Relaxed crystal structures

CsZnVF6 (Imma), relaxed in r2SCAN:
{"group": "Imma", "cell": {"a": 7.273, "b": 7.475, "c": 10.41}, "sites": [["Cs", "4e", 0, 0.25, 0.6211], ["Zn", "4c", 0.25, 0.25, 0.25], ["V", "4a", 0, 0, 0], ["F", "4e", 0, 0.25, 0.3224], ["F", "4e", 0, 0.25, 0.9347], ["F", "16j", 0.188, 0.0498, 0.123]]}

CrVF5 (C2/c), relaxed in r2SCAN:
{"group": "C2/c", "cell": {"a": 7.89, "b": 7.434, "c": 7.611, "beta": 125.26}, "sites": [["V", "4a", 0, 0, 0], ["Cr", "4b", 0, 0.5, 0], ["F", "4e", 0, 0.0717, 0.25], ["F", "8f", 0.2983, -0.0271, 0.185], ["F", "8f", 0.0294, 0.2477, -0.0434]]}

V2F5 (C2/c), relaxed in r2SCAN:
{"group": "C2/c", "cell": {"a": 7.341, "b": 7.542, "c": 7.179, "beta": 119.07}, "sites": [["V", "4a", 0, 0, 0], ["V", "4b", 0, 0.5, 0], ["F", "4e", 0, 0.0878, 0.25], ["F", "8f", 0.3093, -0.0256, 0.1584], ["F", "8f", 0.028, 0.2456, -0.0485]]}

CsV2F6 (Imma), relaxed in r2SCAN:
{"group": "Imma", "cell": {"a": 7.375, "b": 7.459, "c": 10.443}, "sites": [["Cs", "4e", 0, 0.25, 0.6284], ["V", "4c", 0.25, 0.25, 0.25], ["V", "4a", 0, 0, 0], ["F", "4e", 0, 0.25, 0.3216], ["F", "4e", 0, 0.25, 0.931], ["F", "16j", 0.191, 0.0532, 0.1267]]}

FeVF6 (R-3), relaxed in r2SCAN:
{"group": "R-3", "cell": {"a": 5.09, "c": 13.432}, "sites": [["V", "3a", 0, 0, 0], ["Fe", "3b", 0, 0, 0.5], ["F", "18f", 0.0545, 0.3299, 0.0828]]}

FeVF6 (P21/c), relaxed in r2SCAN:
{"group": "P2_1/n", "cell": {"a": 5.161, "b": 5.356, "c": 7.45, "beta": 89.96}, "sites": [["V", "2a", 0, 0, 0], ["Fe", "2d", 0, 0, 0.5], ["F", "4e", 0.1958, 0.2949, 0.048], ["F", "4e", -0.299, 0.2013, -0.0483], ["F", "4e", -0.0969, -0.0194, 0.2477]]}

Fe2VF6 (P42/mnm), relaxed in r2SCAN:
{"group": "P4_2/mnm", "cell": {"a": 4.706, "c": 9.84}, "sites": [["V", "2a", 0, 0, 0], ["Fe", "4e", 0, 0, 0.3339], ["F", "4f", 0.3054, 0.3054, 0], ["F", "8j", 0.3007, 0.3007, 0.3357]]}

NaV2F6 (P42/mnm), relaxed in r2SCAN:
{"group": "P4_2/mnm", "cell": {"a": 4.807, "c": 9.538}, "sites": [["Na", "2a", 0, 0, 0], ["V", "4e", 0, 0, 0.332], ["F", "4f", 0.319, 0.319, 0], ["F", "8j", 0.293, 0.293, 0.3203]]}
